Relaxed structures: Hg0.6875Mg0.3125S/CdS on CdS(001)

Each layer is strained to the substrate's lattice, and an alloy is one quasirandom cell.

A superlattice of the two layers (Cd24Hg18Mg6S48), relaxed in r2SCAN:
96
Lattice="8.2915 0 0 0 8.2915 0 0 0 34.8771" pbc="T T T"
Hg 4.15 4.16 0.636
Mg 4.138 0.007 0.719
Hg 0.004 4.139 0.684
Hg 8.287 8.287 0.709
S 6.143 0.005 2.116
S 6.212 4.131 2.146
S 2.139 8.291 2.126
S 2.084 4.133 2.153
Hg 2.089 2.057 3.641
Hg 6.195 2.058 3.639
Hg 2.094 6.219 3.623
Hg 6.203 6.224 3.605
S 8.286 2.076 5.106
S 4.157 6.14 5.136
S 8.283 6.217 5.072
S 4.144 2.12 5.172
Mg 4.155 4.143 6.537
Hg 8.258 4.158 6.609
Hg 4.167 8.262 6.553
Hg 8.274 8.281 6.572
S 2.16 4.229 7.948
S 6.11 4.152 8.017
S 2.077 8.213 8.018
S 6.217 8.288 8.084
Mg 6.207 2.09 9.337
Hg 2.145 2.097 9.361
Mg 2.09 6.201 9.388
Mg 6.186 6.205 9.36
S 8.279 6.201 10.624
S 8.239 2.089 10.68
S 4.144 6.314 10.72
S 4.254 2.005 10.802
Hg 4.167 4.188 12.14
Hg 8.271 8.276 12.131
Hg 8.285 4.161 12.165
Mg 4.147 8.282 12.181
S 2.119 8.288 13.547
S 2.08 4.149 13.623
S 6.154 8.281 13.578
S 6.224 4.159 13.662
Hg 2.075 2.047 15.076
Hg 6.209 2.047 15.093
Hg 2.08 6.243 15.085
Hg 6.219 6.249 15.12
S 0.003 2.064 16.573
S 4.137 2.066 16.593
S 0.013 6.231 16.588
S 4.138 6.227 16.605
Cd 0.003 4.143 18.03
Cd 4.143 4.144 18.045
Cd 0.004 0.006 18.052
Cd 4.143 0.004 18.061
S 2.07 0.002 19.518
S 6.222 0.001 19.51
S 2.068 4.144 19.505
S 6.223 4.144 19.498
Cd 2.071 2.076 20.972
Cd 6.22 2.076 20.966
Cd 2.071 6.215 20.968
Cd 6.22 6.215 20.964
S 4.147 2.073 22.43
S 8.29 2.073 22.432
S 4.147 6.218 22.427
S 8.29 6.218 22.43
Cd 4.146 -0.001 23.891
Cd 4.146 4.146 23.889
Cd 8.29 4.146 23.889
Cd 8.29 8.291 23.891
S 2.072 4.146 25.348
S 6.219 4.146 25.349
S 6.219 -0.001 25.355
S 2.071 8.291 25.353
Cd 2.069 2.075 26.81
Cd 6.221 2.075 26.811
Cd 2.069 6.215 26.811
Cd 6.222 6.215 26.812
S 0 2.083 28.28
S 4.145 2.077 28.267
S 0 6.208 28.281
S 4.145 6.213 28.268
Cd -0.001 0 29.726
Cd 4.145 -0.001 29.717
Cd 4.145 4.145 29.734
Cd 8.29 4.145 29.762
S 2.076 0 31.179
S 6.214 0 31.18
S 2.085 4.144 31.216
S 6.205 4.144 31.217
Cd 2.097 2.058 32.66
Cd 6.192 2.058 32.662
Cd 2.094 6.231 32.656
Cd 6.196 6.231 32.657
S 0 2.061 34.08
S 0 6.22 34.084
S 4.143 1.983 34.156
S 4.144 6.32 34.153
